Relaxed surfaces of Ti2In2O7 (Fd-3m)

Miller indices refer to the conventional cell with roughly a = 9.9 Å. A slab's termination, or an adsorbate's site, needn't be the most stable one. Unless it was free, the lattice is the bulk crystal's, which may come from another functional.

A (331) slab (20 In, 70 O and 20 Ti atoms), relaxed in r2SCAN with the first 42 atoms held:
110
Lattice="7.0311 0 0 3.5155 15.3239 0 0 0 25.9167" pbc="T T F"
O 1.758 6.451 10.962
Ti 3.516 5.646 11.152
Ti 7.031 5.646 11.152
In 5.273 13.308 11.152
Ti 8.789 13.308 11.152
O 5.273 4.84 11.342
O 3.222 12.165 11.723
O 7.325 12.165 11.723
O 1.758 2.42 11.912
O 5.273 2.016 12.008
In 3.516 0.807 12.293
In 7.031 0.807 12.293
O 3.809 7.191 12.292
O 6.737 7.191 12.292
Ti 5.273 8.468 12.293
In 8.789 8.468 12.293
O 3.809 9.746 12.293
O 6.737 9.746 12.293
O 5.273 14.921 12.578
O 8.789 14.516 12.673
O 3.222 4.772 12.862
O 7.325 4.772 12.862
O 5.273 12.097 13.243
Ti 1.758 3.629 13.433
In 5.273 3.629 13.433
Ti 3.516 11.291 13.433
Ti 7.031 11.291 13.433
O 8.789 10.486 13.623
O 3.222 2.487 14.004
O 7.325 2.487 14.004
O 5.273 8.066 14.194
O 1.758 7.662 14.289
O 3.809 0.067 14.575
O 6.737 0.067 14.575
In 3.516 6.452 14.574
In 7.031 6.452 14.574
O 3.222 12.837 14.573
O 7.325 12.837 14.573
In 5.273 14.114 14.574
Ti 8.789 14.114 14.574
O 5.273 5.242 14.859
O 1.758 4.838 14.954
O 5.273 6.42 7.228
O 7.467 14.185 7.372
O 10.111 14.185 7.372
O 1.758 6.213 7.521
Ti 8.789 12.84 7.638
O 1.758 3.696 7.789
In 3.54 5.064 7.897
In 7.007 5.064 7.897
O 3.339 11.605 7.924
O 7.208 11.605 7.924
In 5.273 12.45 7.933
O 5.273 3.844 8
O 3.654 8.704 8.302
O 6.892 8.704 8.302
Ti 5.273 7.665 8.561
In 8.789 7.759 8.826
Ti 7.125 15.188 8.916
Ti 10.452 15.188 8.916
O 0.529 1.505 9.023
O 2.986 1.505 9.023
O 5.273 14.212 9.023
O 5.273 0.732 9.253
Ti 1.758 2.896 9.408
O 8.789 13.165 9.399
O 3.94 6.465 9.536
O 6.607 6.465 9.536
In 5.273 2.895 9.85
In 3.642 10.241 9.77
In 6.905 10.241 9.77
O 5.273 11.555 9.947
O 3.256 3.941 10.069
O 7.291 3.941 10.069
O 8.789 9.397 10.347
O 5.273 8.788 10.387
O 3.411 14.625 10.777
O 7.135 14.625 10.777
O 3.826 10.28 15.154
O 6.72 10.28 15.154
In 8.789 9.416 15.533
O 5.273 2.427 15.656
Ti 3.533 1.481 15.765
Ti 7.014 1.481 15.765
Ti 5.273 9.359 15.803
O 1.758 0.712 16.095
O 3.594 7.96 16.396
O 6.953 7.96 16.396
O 5.273 13.153 16.375
O 8.789 13.602 16.474
Ti 1.758 4.296 16.75
O 3.098 3.155 16.806
O 7.449 3.155 16.806
In 5.273 4.186 16.77
In 3.539 12.006 16.858
In 7.008 12.006 16.858
O 8.789 10.867 17.032
O 5.273 10.567 17.281
O 3.999 0.623 17.381
O 6.548 0.623 17.381
O 3.577 5.455 17.467
O 6.969 5.455 17.467
In 5.273 14.675 17.847
Ti 8.789 14.617 17.912
Ti 3.544 7.175 18.018
Ti 7.003 7.175 18.018
O 3.477 13.633 18.435
O 7.069 13.633 18.435
O 1.758 7.379 18.593
O 5.273 7.411 18.7
